Relaxed point defects in PbSnTe2 (R-3m)

Each is one defect in a periodic cell, named by the atoms that it adds and removes. Nearby atoms may have rearranged, and its site needn't be the most stable one. Unless it was free, the lattice is the bulk crystal's, which may come from another functional.

One interstitial Br atom (BrPb12Sn12Te24, charge -1), loosely relaxed in r2SCAN+rVV10:
49
Lattice="-9.0684 2.6178 -7.4061 -2.2671 -9.1624 -7.4061 -11.3355 1.3089 7.4061" pbc="T T T"
Sn -11.35 -3.967 -11.142
Te -11.447 -6.6 -9.35
Te -6.88 -6.523 -9.314
Te -9.099 -2.697 -9.322
Te -13.58 -2.606 -9.346
Pb -4.675 -5.336 -7.537
Pb -13.613 -5.246 -7.467
Pb -6.985 -1.402 -7.515
Pb -9.194 -5.304 -7.374
Pb -18.131 -5.216 -7.406
Pb -11.351 -1.34 -7.416
Te -20.504 -3.988 -5.57
Te -9.096 -7.876 -5.472
Te -4.541 -7.853 -5.505
Te -7.154 -4.116 -5.484
Te -15.814 -3.901 -5.533
Te -11.375 -3.947 -5.468
Te -13.611 0 -5.528
Te -9.074 -0.008 -5.495
Sn -18.188 -2.648 -3.871
Sn -6.858 -6.568 -3.715
Sn -9.125 -2.664 -3.722
Sn -13.666 -2.592 -3.744
Sn -15.88 1.248 -3.739
Sn -11.354 1.301 -3.703
Sn -6.837 1.318 -3.726
Sn -11.274 -6.52 -3.626
Sn -15.86 -6.409 -3.642
Sn -4.346 -2.482 -3.611
Te -16.083 -1.435 -2.301
Te -9.02 -5.215 -1.892
Te -11.371 -1.296 -1.874
Te -6.786 -1.297 -1.937
Te -2.229 -1.293 -1.872
Te -13.609 2.579 -1.871
Te -13.527 -5.138 -1.821
Te -18.023 2.626 -1.823
Pb -9.086 0.006 -0.055
Pb -13.582 -7.842 -0.008
Pb -11.305 -3.937 0.007
Pb -6.756 -3.903 -0.047
Pb -4.562 0.002 -0.016
Pb -13.322 0.13 0.162
Br -15.792 -1.259 0.867
Te -9.013 -2.573 1.873
Te -11.23 1.374 2.023
Te -13.219 -2.707 2.143
Te -15.761 1.68 2.167
Sn -11.214 -1.367 3.754

One interstitial Br atom (BrPb12Sn12Te24, charge +1), relaxed in r2SCAN+rVV10:
49
Lattice="-9.0684 2.6178 -7.4061 -2.2671 -9.1624 -7.4061 -11.3355 1.3089 7.4061" pbc="T T T"
Sn -11.625 -4.036 -11.086
Te -12.91 -6.502 -9.325
Te -6.663 -6.495 -9.285
Te -13.635 -2.559 -9.265
Te -9.116 -2.604 -9.255
Br -10.141 -6.625 -9.166
Pb -11.359 -1.309 -7.451
Pb -18.151 -5.216 -7.4
Pb -8.746 -5.038 -7.137
Pb -13.628 -4.908 -6.885
Te -13.846 -0.115 -5.673
Te -4.575 -7.88 -5.605
Te -9.046 -7.836 -5.493
Te -20.367 -3.958 -5.491
Te -8.957 0.007 -5.512
Te -11.198 -3.862 -5.432
Te -16.082 -3.837 -5.387
Te -6.564 -3.826 -5.413
Sn -11.526 0.999 -4.142
Sn -6.558 1.137 -3.984
Sn -15.956 1.283 -3.801
Sn -11.314 -6.563 -3.716
Sn -6.809 -6.584 -3.73
Sn -15.887 -6.534 -3.687
Sn -13.641 -2.61 -3.668
Sn -8.926 -2.622 -3.689
Sn -18.242 -2.597 -3.623
Sn -4.406 -2.596 -3.614
Te -9.083 -5.28 -1.981
Te -11.298 -1.389 -1.993
Te -13.55 2.541 -1.995
Te -13.555 -5.227 -1.938
Te -15.832 -1.284 -1.924
Te -6.784 -1.3 -1.943
Te -2.228 -1.261 -1.86
Te -18.112 2.632 -1.924
Pb -15.789 -3.936 -0.056
Pb -6.985 -3.918 -0.066
Pb -13.489 -0.098 -0.055
Pb -18.134 -0.007 -0.094
Pb -4.612 0.005 -0.063
Pb -13.549 -7.838 -0.02
Pb -11.364 -3.982 -0.017
Pb -9.183 0.053 -0.033
Te -15.686 1.246 1.817
Te -9.11 -2.525 1.897
Te -13.532 -2.693 1.992
Te -11.333 1.354 1.954
Sn -11.356 -1.299 3.744

One interstitial Br atom (BrPb12Sn12Te24, atomic moments summing to 0.6 μB), relaxed in r2SCAN+rVV10:
49
Lattice="-9.0684 2.6178 -7.4061 -2.2671 -9.1624 -7.4061 -11.3355 1.3089 7.4061" pbc="T T T"
Sn -11.561 -4.087 -11.024
Te -12.796 -6.453 -9.38
Te -6.56 -6.478 -9.319
Te -9.128 -2.604 -9.256
Te -13.615 -2.55 -9.249
Br -9.898 -6.721 -9.077
Pb -18.177 -5.277 -7.451
Pb -11.376 -1.284 -7.425
Pb -8.739 -5.012 -7.099
Pb -13.621 -4.955 -6.947
Te -13.867 -0.078 -5.655
Te -4.581 -7.872 -5.59
Te -9.031 -7.815 -5.471
Te -20.405 -3.966 -5.479
Te -8.973 0.013 -5.5
Te -11.213 -3.863 -5.445
Te -16.078 -3.85 -5.428
Te -6.554 -3.836 -5.381
Sn -11.54 1.037 -4.081
Sn -6.546 1.13 -3.983
Sn -11.311 -6.563 -3.71
Sn -6.814 -6.639 -3.687
Sn -15.829 -6.509 -3.671
Sn -18.254 -2.576 -3.682
Sn -13.701 -2.603 -3.709
Sn -8.928 -2.631 -3.685
Sn -15.956 1.338 -3.725
Sn -4.407 -2.6 -3.606
Te -9.093 -5.278 -1.974
Te -13.564 -5.227 -1.957
Te -11.312 -1.387 -2.009
Te -6.776 -1.311 -1.952
Te -13.751 2.498 -2.021
Te -15.855 -1.297 -1.934
Te -2.229 -1.255 -1.86
Te -18.163 2.627 -1.917
Pb -13.511 -0.104 -0.053
Pb -18.125 -0.015 -0.057
Pb -4.612 0.048 -0.074
Pb -9.223 0.112 -0.123
Pb -13.576 -7.822 -0.002
Pb -11.334 -3.96 0.033
Pb -15.771 -3.94 -0.035
Pb -6.978 -3.91 -0.047
Te -9.172 -2.544 1.837
Te -15.693 1.238 1.804
Te -11.316 1.335 1.92
Te -13.549 -2.671 1.964
Sn -11.374 -1.333 3.701
